Relaxed structures from a DFT study of an O dangling bond (backed by one Hf) near the interface of amorphous HfO2 on monolayer WSe2

They can include metastable forms and reference structures, such as a clean host or a free molecule. Learned potentials proposed many of the starting structures, and made any amorphous part.

A reaction's end (H10Hf50O104Se32W16), relaxed in r2SCAN+rVV10:
212
Lattice="13.1978 0 0 0 11.4296 0 0 0 20.1295" pbc="T T T"
Se 8.665 0.604 1.528
Se 10.329 3.449 1.529
Se 6.982 3.454 1.519
Se 5.294 6.325 1.543
Se 8.649 6.344 1.507
Se 11.968 6.308 1.543
Se 7.006 9.214 1.543
Se 10.321 9.192 1.539
Se 2.026 0.593 1.609
Se 5.32 0.63 1.59
Se 11.964 0.608 1.571
Se 3.657 3.432 1.59
Se 0.396 3.452 1.565
Se 2.029 6.33 1.584
Se 0.402 9.183 1.569
Se 3.655 9.224 1.602
W 5.344 2.537 3.235
W 8.661 2.516 3.18
W 11.942 2.51 3.235
W 0.379 5.359 3.232
W 3.665 5.355 3.225
W 6.996 5.374 3.162
W 10.3 5.365 3.18
W 8.653 8.24 3.184
W 11.952 8.211 3.211
W 5.336 8.253 3.193
W 7.014 11.109 3.213
W 10.303 11.091 3.218
W 2.02 2.497 3.264
W 2.037 8.234 3.255
W 0.385 11.073 3.267
W 3.685 11.096 3.279
Se 7.037 3.491 4.838
Se 5.346 6.327 4.816
Se 8.641 6.322 4.826
Se 2.027 0.599 4.948
Se 5.383 0.641 4.917
Se 8.658 0.63 4.878
Se 11.926 0.611 4.915
Se 0.368 3.472 4.917
Se 3.672 3.464 4.905
Se 10.278 3.48 4.869
Se 2.019 6.314 4.892
Se 11.919 6.312 4.887
Se 0.376 9.159 4.921
Se 3.709 9.169 4.918
Se 7.004 9.186 4.86
Se 10.296 9.165 4.856
H 5.768 6.713 7.058
H 2.778 5.694 7.229
O 5.459 3.454 7.262
H 8.484 6.936 7.369
H 9.764 9.728 7.414
H 0.357 0.366 7.543
O 3.518 6.101 7.7
O 0.111 10.869 7.713
O 0.946 2.097 7.776
O 10.986 2.497 7.851
O 6.098 6.345 7.891
H 10.107 10.201 7.898
O 8.398 7.657 8.006
Hf 5.971 1.745 8.099
O 2.826 9.405 8.185
O 4.029 0.985 8.269
O 7.977 1.372 8.464
O 13.105 5.054 8.495
Hf 12.697 3.177 8.637
O 1.055 7.685 8.551
Hf 4.993 4.725 8.722
O 11.964 8.647 8.926
O 6.032 11.16 8.945
O 10.692 6.409 9.032
Hf 2.404 1.909 9.084
O 3.173 3.817 9.137
Hf 3.001 7.543 9.123
Hf 0.664 9.669 9.115
Hf 10.023 8.282 9.29
O 5.009 8.548 9.338
Hf 4.077 10.5 9.281
Hf 9.942 2.048 9.4
Hf 6.836 7.491 9.479
O 8.774 3.774 9.609
Hf 12.747 6.708 9.57
O 5.807 2.916 9.708
O 8.118 9.219 9.824
O 9.881 11.271 9.781
O 2.101 11.415 9.789
Hf 7.811 11.247 9.886
O 0.853 2.946 10.245
O 6.494 5.491 10.174
O 4.077 6.056 10.22
O 11.785 1.361 10.305
O 11.298 3.66 10.343
Hf 9.922 5.213 10.604
O 1.639 6.262 10.614
O 2.267 9.055 10.621
O 8.793 7.049 10.729
O 13.075 10.59 10.932
Hf 7.297 3.355 11.021
Hf 2.366 4.385 11.003
O 8.361 1.482 11.101
O 3.181 2.115 11.118
O 13.128 8.041 11.206
O 10.492 8.996 11.209
O 11.577 6.088 11.405
O 4.274 10.784 11.352
Hf 11.186 11.119 11.38
O 6.389 7.859 11.575
O 7.064 10.513 11.684
Hf 12.65 2.669 11.828
Hf 1.718 11.022 11.829
Hf 5.229 6.083 11.899
O 8.863 4.354 12.125
Hf 1.722 7.76 12.14
Hf 8.452 8.758 12.062
O 6.281 1.941 12.314
Hf 4.385 1.308 12.433
O 0.884 4.263 12.395
O 3.765 4.688 12.392
O 6.344 4.473 12.519
O 3.822 7.818 12.454
Hf 5.274 9.382 12.597
O 0.767 1.262 12.664
Hf 11.696 7.676 12.663
O 11.266 1.257 12.766
O 9.37 10.686 12.879
Hf 7.637 0.543 13.123
O 1.371 9.523 13.166
O 2.955 0.18 13.371
O 11.791 3.731 13.362
O 9.737 8.062 13.5
O 0.44 7.133 13.625
O 5.606 11.31 13.616
O 7.142 8.944 13.699
O 11.899 9.562 13.656
O 8.559 2.263 13.807
Hf 7.849 4.237 13.935
O 3.686 2.493 13.996
Hf 0.046 5.072 14.148
O 7.982 6.239 14.096
O 5.221 6.319 14.065
O 11.446 6.216 14.162
Hf 10.535 2.422 14.265
Hf 4.268 4.375 14.44
Hf 1.875 1.544 14.475
O 2.66 5.616 14.593
O 4.788 9.014 14.621
Hf 10.218 10.058 14.788
O 0.698 3.148 14.85
O 6.23 3.889 15.072
O 9.608 4.276 15.147
Hf 6.635 7.545 15.084
Hf 0.332 9.416 15.052
O 7.711 11.349 15.106
Hf 9.752 6.507 15.16
O 10.214 0.673 15.313
Hf 3.487 7.306 15.265
O 1.215 11.252 15.449
Hf 5.631 10.741 15.553
O 2.049 8.61 15.789
O 10.157 8.366 15.935
O 11.926 10.325 16.026
O 11.51 2.61 16.11
O 13.153 5.204 16.171
O 7.945 6.847 16.439
O 5.187 7.116 16.409
O 2.29 2.088 16.489
O 4.218 3.998 16.538
O 6.071 1.145 16.626
O 6.68 9.347 16.58
O 12.876 8.03 16.841
O 4.013 11.076 16.805
Hf 8.313 0.787 16.927
O 8.132 2.87 16.867
Hf 0.245 3.231 16.91
Hf 11.402 0.589 17.147
Hf 6.196 3.399 17.066
O 10.204 5.853 17.103
O 2.944 6.594 17.083
O 9.613 10.61 17.166
Hf 10.096 3.737 17.267
Hf 1.948 0.155 17.413
O 0.088 1.199 17.609
Hf 1.679 8.02 17.842
Hf 10.816 8.915 17.791
Hf 12.372 6.134 17.921
O 9.967 1.697 17.999
O 6.45 5.141 18.044
Hf 3.216 3.122 18.097
O 11.9 4.109 18.18
Hf 4.738 6.483 18.229
Hf 8.17 6.435 18.321
O 1.388 9.964 18.329
Hf 5.088 0.504 18.412
O 1.422 3.779 18.384
O 7.312 0.06 18.526
Hf 7.094 9.434 18.534
O 8.874 8.371 18.595
O 5.235 2.58 18.657
O 11.742 10.555 18.707
O 3.121 1.13 18.793
O 9.003 4.572 18.927
O 0.805 6.627 18.893
O 6.461 7.502 18.9
O 3.607 8.095 18.925
H 12.686 10.433 18.927
O 11.279 7.427 18.95
O 3.629 4.978 19.148
H 4.116 8.926 19.143
O 5.269 10.091 19.149
H 2.707 5.294 19.239
H 8.468 3.982 19.475

A reaction's end (H10Hf50O104Se32W16), relaxed in r2SCAN+rVV10:
212
Lattice="13.1978 0 0 0 11.4296 0 0 0 20.1295" pbc="T T T"
Se 8.669 0.615 1.528
Se 6.986 3.464 1.519
Se 10.334 3.459 1.529
Se 5.297 6.334 1.543
Se 11.972 6.318 1.544
Se 8.654 6.353 1.506
Se 7.011 9.223 1.542
Se 10.325 9.202 1.539
Se 2.03 0.604 1.61
Se 5.324 0.64 1.591
Se 11.969 0.619 1.571
Se 3.661 3.442 1.591
Se 0.4 3.463 1.566
Se 2.033 6.34 1.585
Se 0.407 9.193 1.569
Se 3.66 9.234 1.602
W 5.348 2.547 3.236
W 8.665 2.526 3.181
W 11.946 2.52 3.236
W 0.384 5.369 3.233
W 3.67 5.365 3.225
W 7 5.384 3.162
W 10.305 5.375 3.181
W 11.956 8.221 3.211
W 5.34 8.263 3.193
W 8.658 8.25 3.183
W 7.019 11.118 3.213
W 10.307 11.102 3.217
W 2.024 2.507 3.265
W 2.042 8.244 3.256
W 0.39 11.083 3.268
W 3.69 11.106 3.28
Se 7.041 3.502 4.839
Se 5.351 6.338 4.816
Se 8.645 6.332 4.826
Se 2.032 0.608 4.949
Se 8.663 0.64 4.878
Se 11.93 0.621 4.915
Se 5.387 0.651 4.918
Se 0.372 3.483 4.918
Se 3.677 3.474 4.905
Se 10.282 3.491 4.869
Se 2.023 6.324 4.893
Se 11.924 6.322 4.888
Se 0.38 9.169 4.921
Se 3.714 9.179 4.918
Se 7.008 9.196 4.859
Se 10.3 9.176 4.856
H 5.771 6.706 7.057
H 2.776 5.686 7.231
O 5.459 3.449 7.262
H 8.481 6.932 7.368
H 9.763 9.724 7.414
H 0.353 0.362 7.544
O 3.517 6.095 7.699
O 0.107 10.865 7.714
O 0.944 2.093 7.774
O 10.984 2.492 7.85
O 6.097 6.339 7.891
H 10.095 10.2 7.903
O 8.396 7.652 8.006
Hf 5.97 1.74 8.098
O 2.824 9.4 8.184
O 4.027 0.98 8.268
O 7.975 1.367 8.463
O 13.103 5.05 8.494
Hf 12.695 3.173 8.636
O 1.053 7.681 8.55
Hf 4.992 4.72 8.722
O 11.961 8.642 8.926
O 6.03 11.155 8.945
O 10.69 6.404 9.031
Hf 2.402 1.904 9.083
O 3.171 3.812 9.136
Hf 2.999 7.537 9.121
Hf 0.662 9.664 9.115
Hf 10.021 8.277 9.29
O 5.007 8.542 9.337
Hf 4.075 10.495 9.28
Hf 9.94 2.043 9.399
Hf 6.834 7.487 9.479
O 8.772 3.769 9.609
Hf 12.745 6.703 9.569
O 5.805 2.911 9.708
O 8.117 9.214 9.825
O 9.88 11.266 9.78
O 2.099 11.41 9.789
Hf 7.808 11.242 9.886
O 0.85 2.941 10.244
O 6.492 5.486 10.175
O 4.076 6.051 10.219
O 11.782 1.356 10.304
O 11.296 3.655 10.342
Hf 9.92 5.208 10.603
O 1.637 6.257 10.613
O 2.265 9.05 10.62
O 8.791 7.044 10.729
O 13.072 10.586 10.932
Hf 7.295 3.35 11.021
Hf 2.364 4.38 11.002
O 8.359 1.477 11.1
O 3.179 2.11 11.118
O 13.126 8.037 11.205
O 10.491 8.992 11.209
O 11.575 6.084 11.405
O 4.272 10.779 11.352
Hf 11.184 11.115 11.38
O 6.388 7.854 11.575
O 7.062 10.508 11.684
Hf 12.648 2.664 11.826
Hf 1.716 11.017 11.829
Hf 5.227 6.079 11.899
O 8.86 4.349 12.124
Hf 1.72 7.756 12.139
Hf 8.45 8.754 12.062
O 6.279 1.937 12.313
Hf 4.383 1.303 12.432
O 0.882 4.258 12.394
O 3.763 4.684 12.392
O 6.341 4.468 12.52
O 3.821 7.814 12.454
Hf 5.272 9.378 12.597
O 0.766 1.258 12.664
Hf 11.694 7.672 12.662
O 11.264 1.252 12.765
O 9.369 10.681 12.879
Hf 7.635 0.539 13.123
O 1.369 9.518 13.165
O 2.953 0.176 13.37
O 11.789 3.727 13.361
O 9.735 8.058 13.5
O 0.438 7.127 13.623
O 5.604 11.306 13.615
O 7.141 8.94 13.699
O 11.898 9.558 13.656
O 8.557 2.259 13.807
Hf 7.848 4.233 13.935
O 3.685 2.489 13.995
Hf 0.044 5.067 14.147
O 7.98 6.235 14.096
O 5.219 6.315 14.065
O 11.444 6.211 14.161
Hf 10.533 2.418 14.264
Hf 4.267 4.371 14.439
Hf 1.873 1.54 14.474
O 2.66 5.611 14.594
O 4.787 9.01 14.621
O 0.696 3.144 14.849
Hf 10.216 10.054 14.787
O 6.23 3.885 15.072
O 9.607 4.272 15.146
Hf 6.634 7.541 15.084
Hf 0.331 9.413 15.053
O 7.709 11.345 15.106
Hf 9.75 6.503 15.16
O 10.212 0.669 15.313
Hf 3.486 7.302 15.265
O 1.214 11.248 15.449
Hf 5.629 10.737 15.553
O 2.048 8.607 15.788
O 10.156 8.362 15.935
O 11.924 10.321 16.026
O 11.508 2.607 16.11
O 13.151 5.2 16.17
O 7.944 6.844 16.439
O 5.186 7.112 16.409
O 2.288 2.085 16.488
O 4.217 3.994 16.538
O 6.069 1.142 16.626
O 6.678 9.345 16.58
O 12.876 8.027 16.84
O 4.012 11.073 16.804
Hf 8.311 0.784 16.926
O 8.13 2.867 16.867
Hf 0.244 3.228 16.909
Hf 11.401 0.585 17.147
Hf 6.195 3.397 17.067
O 10.203 5.849 17.103
O 2.943 6.592 17.084
O 9.611 10.607 17.166
Hf 10.095 3.733 17.267
Hf 1.947 0.152 17.413
O 0.087 1.196 17.608
Hf 1.678 8.017 17.842
Hf 10.814 8.912 17.791
Hf 12.371 6.131 17.92
O 9.966 1.694 17.999
O 6.449 5.139 18.045
Hf 3.214 3.12 18.096
O 11.899 4.106 18.18
Hf 4.737 6.481 18.23
Hf 8.169 6.433 18.321
O 1.386 9.961 18.329
Hf 5.087 0.502 18.411
O 1.421 3.777 18.383
O 7.311 0.058 18.526
Hf 7.093 9.432 18.535
O 8.873 8.369 18.595
O 5.234 2.578 18.657
O 11.741 10.552 18.707
O 3.12 1.128 18.792
O 9.002 4.57 18.927
O 0.803 6.624 18.893
O 11.277 7.423 18.949
O 6.46 7.501 18.901
O 3.606 8.093 18.927
H 12.685 10.43 18.926
O 3.628 4.976 19.148
H 4.114 8.925 19.144
O 5.268 10.089 19.15
H 2.705 5.292 19.238
H 8.467 3.98 19.475

A reaction's end (H10Hf50O104Se32W16), relaxed in HSE06+D3(BJ):
212
Lattice="13.1978 0 0 0 11.4296 0 0 0 20.1295" pbc="T T T"
Se 8.675 0.641 1.535
Se 6.993 3.49 1.531
Se 10.34 3.485 1.538
Se 8.66 6.375 1.521
Se 10.331 9.225 1.548
Se 2.039 0.629 1.612
Se 11.975 0.643 1.573
Se 5.33 0.664 1.599
Se 0.408 3.488 1.572
Se 3.67 3.47 1.599
Se 11.978 6.343 1.551
Se 2.04 6.364 1.592
Se 5.304 6.357 1.558
Se 0.416 9.217 1.578
Se 7.016 9.245 1.554
Se 3.666 9.256 1.608
W 11.954 2.544 3.226
W 5.355 2.572 3.229
W 8.67 2.551 3.176
W 0.391 5.394 3.225
W 3.677 5.39 3.222
W 7.007 5.408 3.162
W 10.312 5.4 3.176
W 11.962 8.246 3.205
W 2.05 8.268 3.249
W 5.346 8.287 3.188
W 8.663 8.273 3.179
W 7.025 11.142 3.205
W 10.313 11.127 3.208
W 2.033 2.533 3.255
W 0.397 11.109 3.256
W 3.695 11.13 3.27
Se 7.046 3.524 4.824
Se 10.29 3.513 4.849
Se 5.359 6.365 4.802
Se 8.653 6.356 4.81
Se 7.014 9.221 4.838
Se 10.307 9.204 4.835
Se 2.038 0.634 4.922
Se 11.938 0.644 4.889
Se 5.392 0.673 4.89
Se 8.669 0.664 4.855
Se 0.382 3.505 4.893
Se 3.685 3.497 4.884
Se 2.03 6.347 4.873
Se 11.932 6.347 4.867
Se 0.387 9.195 4.897
Se 3.719 9.205 4.897
H 5.793 6.666 7.054
H 2.807 5.723 7.17
O 5.444 3.442 7.265
H 8.473 6.944 7.366
H 9.785 9.702 7.396
H 0.35 0.348 7.553
O 3.521 6.099 7.695
O 0.112 10.853 7.716
O 0.941 2.093 7.782
O 10.977 2.492 7.851
O 6.108 6.318 7.896
H 10.112 10.176 7.888
O 8.387 7.655 8.008
Hf 5.957 1.739 8.099
O 2.81 9.399 8.198
O 4.019 0.976 8.279
O 7.962 1.358 8.459
O 13.084 5.046 8.492
Hf 12.686 3.172 8.631
O 1.049 7.671 8.562
Hf 4.981 4.714 8.728
O 11.953 8.622 8.932
O 6.022 11.159 8.943
O 10.677 6.395 9.031
Hf 2.393 1.902 9.091
Hf 3 7.535 9.113
Hf 0.656 9.649 9.115
O 3.16 3.812 9.153
Hf 10.009 8.263 9.296
O 5.003 8.547 9.318
Hf 4.071 10.492 9.284
Hf 9.921 2.039 9.386
Hf 6.821 7.483 9.481
O 8.76 3.756 9.616
Hf 12.736 6.695 9.571
O 5.804 2.913 9.703
O 8.109 9.207 9.827
O 9.862 11.261 9.769
O 2.102 11.409 9.815
Hf 7.798 11.236 9.882
O 0.832 2.925 10.243
O 6.484 5.478 10.191
O 4.095 6.081 10.204
O 11.751 1.348 10.31
O 11.285 3.646 10.337
Hf 9.911 5.198 10.594
O 1.644 6.235 10.624
O 2.255 9.042 10.63
O 8.788 7.045 10.726
O 13.05 10.576 10.927
Hf 7.282 3.343 11.03
Hf 2.347 4.35 11.022
O 8.346 1.467 11.093
O 3.176 2.131 11.123
O 13.125 8.018 11.207
O 10.482 8.991 11.213
O 4.297 10.769 11.348
O 11.557 6.082 11.396
Hf 11.161 11.112 11.37
O 6.38 7.855 11.569
O 7.077 10.501 11.692
Hf 12.629 2.636 11.825
Hf 1.68 10.986 11.84
Hf 5.222 6.08 11.901
O 8.83 4.362 12.113
Hf 1.721 7.732 12.136
Hf 8.454 8.754 12.066
O 6.27 1.917 12.308
Hf 4.374 1.283 12.421
O 0.864 4.215 12.402
O 3.754 4.703 12.388
O 6.316 4.45 12.541
O 3.821 7.812 12.471
Hf 5.279 9.372 12.607
O 0.749 1.235 12.667
Hf 11.699 7.654 12.664
O 11.26 1.229 12.773
O 9.372 10.672 12.892
Hf 7.629 0.533 13.125
O 1.359 9.485 13.177
O 2.935 0.172 13.348
O 11.757 3.702 13.344
O 9.741 8.067 13.515
O 0.442 7.045 13.582
O 5.595 11.296 13.617
O 7.143 8.93 13.693
O 11.921 9.513 13.687
O 8.559 2.259 13.788
Hf 7.855 4.236 13.934
O 3.682 2.479 13.981
Hf 0 5.031 14.133
O 7.989 6.231 14.116
O 5.244 6.32 14.066
O 11.427 6.199 14.154
Hf 10.522 2.395 14.273
Hf 4.306 4.355 14.423
Hf 1.869 1.541 14.465
O 2.728 5.589 14.625
O 4.81 9.004 14.634
O 0.663 3.115 14.849
Hf 10.248 10.029 14.783
O 6.256 3.88 15.088
Hf 6.64 7.548 15.092
Hf 0.348 9.412 15.082
O 7.681 11.368 15.111
O 9.601 4.257 15.15
Hf 9.749 6.499 15.175
O 10.204 0.649 15.318
Hf 3.513 7.29 15.27
O 1.232 11.248 15.453
Hf 5.629 10.746 15.562
O 2.067 8.591 15.782
O 10.182 8.353 15.95
O 11.931 10.326 16.03
O 11.492 2.594 16.119
O 13.138 5.182 16.153
O 7.958 6.876 16.448
O 5.204 7.104 16.418
O 2.283 2.084 16.479
O 4.241 3.963 16.527
O 6.672 9.364 16.599
O 6.077 1.141 16.652
O 12.917 8.018 16.821
O 4.021 11.087 16.818
Hf 8.306 0.777 16.938
O 8.135 2.855 16.886
Hf 0.235 3.221 16.911
Hf 6.203 3.396 17.08
O 10.187 5.832 17.105
O 2.968 6.605 17.099
Hf 11.395 0.577 17.153
O 9.609 10.606 17.18
Hf 10.092 3.722 17.283
Hf 1.95 0.164 17.414
O 0.082 1.194 17.603
Hf 1.69 8.019 17.84
Hf 10.777 8.918 17.816
Hf 12.382 6.14 17.898
O 9.964 1.684 18.006
O 6.457 5.147 18.044
Hf 3.219 3.122 18.082
O 11.902 4.112 18.171
Hf 4.744 6.489 18.242
Hf 8.167 6.434 18.325
O 1.388 9.963 18.308
Hf 5.092 0.508 18.425
O 1.428 3.776 18.365
O 7.312 0.051 18.542
O 8.864 8.376 18.621
Hf 7.076 9.434 18.555
O 5.233 2.58 18.662
O 11.75 10.542 18.709
O 3.124 1.14 18.788
O 8.997 4.576 18.941
O 0.801 6.63 18.88
O 11.275 7.414 18.927
O 6.466 7.497 18.918
O 3.613 8.095 18.946
H 12.696 10.409 18.89
O 3.636 4.972 19.144
H 2.718 5.284 19.233
H 4.115 8.921 19.162
O 5.266 10.097 19.169
H 8.471 3.997 19.502

A reaction's end (H10Hf50O104Se32W16), relaxed in HSE06+D3(BJ):
212
Lattice="13.1978 0 0 0 11.4296 0 0 0 20.1295" pbc="T T T"
Se 8.685 0.651 1.535
Se 7.003 3.499 1.532
Se 10.351 3.495 1.539
Se 8.671 6.384 1.522
Se 10.341 9.236 1.548
Se 2.05 0.639 1.613
Se 5.341 0.673 1.6
Se 11.987 0.653 1.573
Se 0.419 3.498 1.572
Se 3.682 3.479 1.601
Se 2.052 6.374 1.593
Se 5.315 6.367 1.559
Se 11.989 6.354 1.552
Se 0.427 9.227 1.578
Se 3.677 9.266 1.609
Se 7.027 9.255 1.554
W 5.366 2.582 3.231
W 8.681 2.561 3.176
W 11.965 2.554 3.226
W 0.402 5.404 3.226
W 3.688 5.4 3.223
W 7.018 5.418 3.162
W 10.323 5.41 3.177
W 2.061 8.278 3.249
W 5.357 8.297 3.189
W 8.675 8.283 3.179
W 11.974 8.257 3.205
W 10.324 11.137 3.207
W 7.037 11.152 3.205
W 2.044 2.543 3.255
W 0.408 11.119 3.256
W 3.706 11.139 3.271
Se 7.057 3.535 4.825
Se 10.302 3.524 4.849
Se 5.37 6.376 4.802
Se 8.665 6.366 4.81
Se 7.026 9.231 4.839
Se 10.318 9.214 4.835
Se 2.048 0.644 4.923
Se 5.403 0.683 4.891
Se 8.681 0.674 4.856
Se 11.949 0.655 4.889
Se 0.393 3.515 4.894
Se 3.695 3.507 4.884
Se 2.04 6.357 4.873
Se 11.943 6.358 4.867
Se 0.398 9.205 4.897
Se 3.731 9.215 4.898
H 5.795 6.659 7.052
H 2.805 5.718 7.171
O 5.443 3.439 7.265
H 8.468 6.944 7.363
H 9.782 9.699 7.394
H 0.348 0.344 7.551
O 3.519 6.094 7.694
O 0.11 10.85 7.716
O 0.938 2.091 7.781
O 10.974 2.488 7.85
O 6.106 6.313 7.897
H 10.101 10.175 7.891
O 8.382 7.654 8.007
Hf 5.954 1.735 8.097
O 2.807 9.395 8.197
O 4.015 0.972 8.278
O 7.958 1.353 8.458
O 13.079 5.043 8.492
Hf 12.682 3.169 8.631
O 1.045 7.668 8.562
Hf 4.978 4.71 8.728
O 11.949 8.619 8.931
O 6.018 11.155 8.942
O 10.672 6.392 9.03
Hf 2.39 1.898 9.091
Hf 2.996 7.531 9.113
Hf 0.652 9.645 9.115
O 3.157 3.809 9.153
Hf 10.004 8.26 9.296
O 5 8.543 9.317
Hf 4.068 10.489 9.284
Hf 9.917 2.035 9.386
Hf 6.818 7.48 9.481
O 8.756 3.752 9.615
Hf 12.731 6.691 9.57
O 5.8 2.908 9.703
O 8.104 9.203 9.828
O 9.858 11.256 9.769
O 2.098 11.405 9.814
Hf 7.794 11.233 9.882
O 0.828 2.921 10.243
O 6.48 5.473 10.192
O 4.092 6.078 10.204
O 11.746 1.344 10.31
O 11.281 3.643 10.337
Hf 9.907 5.194 10.593
O 1.641 6.231 10.624
O 2.251 9.038 10.629
O 8.784 7.042 10.724
O 13.046 10.573 10.927
Hf 7.278 3.339 11.03
Hf 2.342 4.346 11.023
O 8.342 1.463 11.092
O 3.172 2.127 11.123
O 13.121 8.014 11.207
O 10.478 8.987 11.213
O 4.293 10.766 11.348
O 11.553 6.078 11.395
Hf 11.157 11.108 11.37
O 6.376 7.851 11.569
O 7.073 10.497 11.692
Hf 12.625 2.632 11.824
Hf 1.677 10.983 11.839
Hf 5.218 6.076 11.901
O 8.826 4.358 12.112
Hf 1.717 7.728 12.135
Hf 8.449 8.75 12.066
O 6.267 1.913 12.308
Hf 4.371 1.279 12.42
O 0.86 4.212 12.402
O 3.749 4.7 12.388
O 6.311 4.446 12.541
O 3.817 7.809 12.471
Hf 5.275 9.368 12.608
O 0.745 1.232 12.666
Hf 11.694 7.651 12.664
O 11.256 1.226 12.772
O 9.368 10.669 12.891
Hf 7.626 0.53 13.124
O 1.355 9.482 13.176
O 2.931 0.169 13.347
O 11.754 3.699 13.344
O 9.736 8.062 13.513
O 0.438 7.042 13.581
O 5.591 11.292 13.617
O 7.139 8.926 13.693
O 11.916 9.509 13.686
O 8.555 2.256 13.787
Hf 7.851 4.232 13.933
O 3.679 2.476 13.98
Hf 13.194 5.028 14.134
O 7.985 6.227 14.116
O 5.239 6.317 14.066
O 11.424 6.195 14.153
Hf 10.519 2.392 14.272
Hf 4.303 4.351 14.423
Hf 1.867 1.539 14.464
O 2.724 5.584 14.626
O 4.805 9 14.634
O 0.66 3.112 14.85
Hf 10.243 10.027 14.784
O 6.253 3.876 15.088
O 9.597 4.254 15.15
Hf 6.636 7.544 15.092
Hf 0.344 9.412 15.078
O 7.68 11.363 15.11
Hf 9.745 6.495 15.174
O 10.201 0.647 15.318
Hf 3.509 7.285 15.271
O 1.23 11.244 15.451
Hf 5.627 10.742 15.562
O 2.058 8.584 15.783
O 10.179 8.349 15.949
O 11.93 10.324 16.027
O 11.488 2.591 16.119
O 13.133 5.179 16.154
O 7.955 6.872 16.448
O 5.2 7.101 16.419
O 2.281 2.08 16.478
O 4.239 3.96 16.526
O 6.67 9.36 16.598
O 6.075 1.136 16.651
O 12.905 8.017 16.83
O 4.019 11.083 16.817
Hf 8.305 0.773 16.937
O 8.133 2.851 16.886
Hf 0.231 3.218 16.911
Hf 6.202 3.394 17.08
O 10.184 5.827 17.105
O 2.964 6.603 17.101
Hf 11.393 0.573 17.152
O 9.61 10.601 17.176
Hf 10.089 3.718 17.283
Hf 1.949 0.16 17.413
O 0.08 1.19 17.602
Hf 1.685 8.015 17.842
Hf 10.781 8.912 17.813
Hf 12.378 6.134 17.902
O 9.962 1.679 18.006
O 6.455 5.144 18.043
Hf 3.217 3.119 18.081
O 11.899 4.107 18.172
Hf 4.742 6.488 18.243
Hf 8.167 6.432 18.324
O 1.385 9.96 18.308
Hf 5.09 0.504 18.424
O 1.426 3.773 18.363
O 7.312 0.048 18.541
O 8.863 8.373 18.618
Hf 7.076 9.43 18.554
O 5.231 2.577 18.661
O 11.75 10.538 18.708
O 3.122 1.137 18.787
O 8.994 4.572 18.942
O 0.797 6.627 18.883
O 11.268 7.407 18.93
O 6.465 7.494 18.918
O 3.609 8.092 18.948
H 12.696 10.406 18.887
O 3.636 4.968 19.143
H 2.718 5.28 19.234
H 4.112 8.92 19.162
O 5.266 10.094 19.169
H 8.468 3.995 19.503
